Relaxed structures: In0.1875Al0.8125Sb/AlSb on InAs(110)

Each layer is strained to the substrate's lattice, and an alloy is one quasirandom cell.

A superlattice of the two layers (Al58In6Sb64), relaxed in r2SCAN:
128
Lattice="8.6069 0 0 0 12.172 0 0 0 35.4917" pbc="T T T"
In 0 0.019 1.142
In 0 6.115 1.146
In 4.303 6.111 1.137
Al 4.303 0.005 1.155
Sb 2.15 4.387 1.155
Sb 6.457 4.387 1.155
Sb 2.233 10.549 1.154
Sb 6.373 10.549 1.154
Sb 4.303 1.47 3.399
Al 2.171 3.033 3.432
Al 6.436 3.033 3.432
Al 2.163 9.162 3.426
Al 6.444 9.162 3.426
Sb 0 1.546 3.481
Sb 4.303 7.632 3.479
Sb 0 7.653 3.475
Al 0 0.009 5.627
Al 4.303 0.015 5.626
Sb 2.162 4.556 5.626
Sb 6.445 4.556 5.626
Al 0 6.092 5.626
Al 4.303 6.094 5.626
Sb 2.154 10.662 5.626
Sb 6.453 10.662 5.626
Sb 0 1.548 7.771
Al 2.17 3.035 7.822
Al 6.437 3.035 7.822
Sb 4.303 7.633 7.773
Sb 0 7.651 7.777
Al 2.162 9.162 7.825
Al 6.445 9.162 7.825
Sb 4.303 1.471 7.853
In 0 0.023 10.112
Al 4.303 0.001 10.094
Sb 2.15 4.388 10.099
Sb 6.457 4.388 10.099
In 0 6.117 10.109
In 4.303 6.113 10.114
Sb 2.231 10.549 10.099
Sb 6.376 10.549 10.099
Sb 4.303 1.464 12.339
Al 2.171 3.03 12.372
Al 6.436 3.03 12.372
Sb 0 7.66 12.436
Al 2.163 9.168 12.377
Al 6.444 9.168 12.377
Sb 0 1.543 12.458
Sb 4.303 7.636 12.456
Al 0 0.015 14.616
Al 4.303 0.017 14.573
Sb 2.158 4.559 14.559
Sb 6.448 4.559 14.559
Al 0 6.097 14.584
Al 4.303 6.101 14.61
Sb 2.152 10.656 14.583
Sb 6.454 10.656 14.583
Sb 0 1.524 16.801
Sb 4.303 1.523 16.771
Al 2.152 3.063 16.768
Al 6.455 3.063 16.768
Sb 0 7.594 16.786
Sb 4.303 7.603 16.801
Al 2.151 9.14 16.775
Al 6.456 9.14 16.775
Al 0 0.018 18.987
Al 4.303 0.017 18.972
Sb 2.152 4.561 18.971
Sb 6.455 4.561 18.971
Al 0 6.101 18.983
Al 4.303 6.102 18.99
Sb 2.151 10.646 18.972
Sb 6.456 10.646 18.972
Sb 0 1.52 21.18
Sb 4.303 1.517 21.173
Al 2.152 3.061 21.172
Al 6.455 3.061 21.172
Sb 0 7.605 21.178
Sb 4.303 7.607 21.181
Al 2.151 9.148 21.175
Al 6.455 9.148 21.175
Al 0 0.018 23.374
Al 4.303 0.018 23.375
Sb 2.152 4.559 23.374
Sb 6.455 4.559 23.374
Al 0 6.103 23.375
Al 4.303 6.103 23.375
Sb 2.152 10.648 23.374
Sb 6.455 10.648 23.374
Sb 0 1.519 25.569
Sb 4.303 1.516 25.576
Al 2.152 3.06 25.575
Al 6.455 3.06 25.575
Sb 0 7.605 25.571
Sb 4.303 7.606 25.568
Al 2.152 9.147 25.574
Al 6.455 9.147 25.574
Al 0 0.018 27.762
Al 4.303 0.02 27.78
Sb 2.153 4.561 27.774
Sb 6.454 4.561 27.774
Al 0 6.102 27.766
Al 4.303 6.103 27.761
Sb 2.152 10.648 27.774
Sb 6.455 10.648 27.774
Sb 0 1.527 29.949
Sb 4.303 1.525 29.978
Al 2.152 3.066 29.978
Al 6.455 3.066 29.978
Sb 0 7.598 29.964
Sb 4.303 7.606 29.95
Al 2.151 9.143 29.971
Al 6.456 9.143 29.971
Al 0 0.016 32.13
Al 4.303 6.099 32.137
Al 4.303 0.017 32.172
Sb 2.157 4.56 32.188
Sb 6.45 4.56 32.188
Al 0 6.099 32.163
Sb 2.152 10.657 32.163
Sb 6.455 10.657 32.163
Sb 0 1.543 34.286
Sb 4.303 7.638 34.286
Sb 0 7.662 34.309
Sb 4.303 1.465 34.404
Al 2.169 3.03 34.373
Al 6.438 3.03 34.373
Al 2.163 9.169 34.368
Al 6.444 9.169 34.368
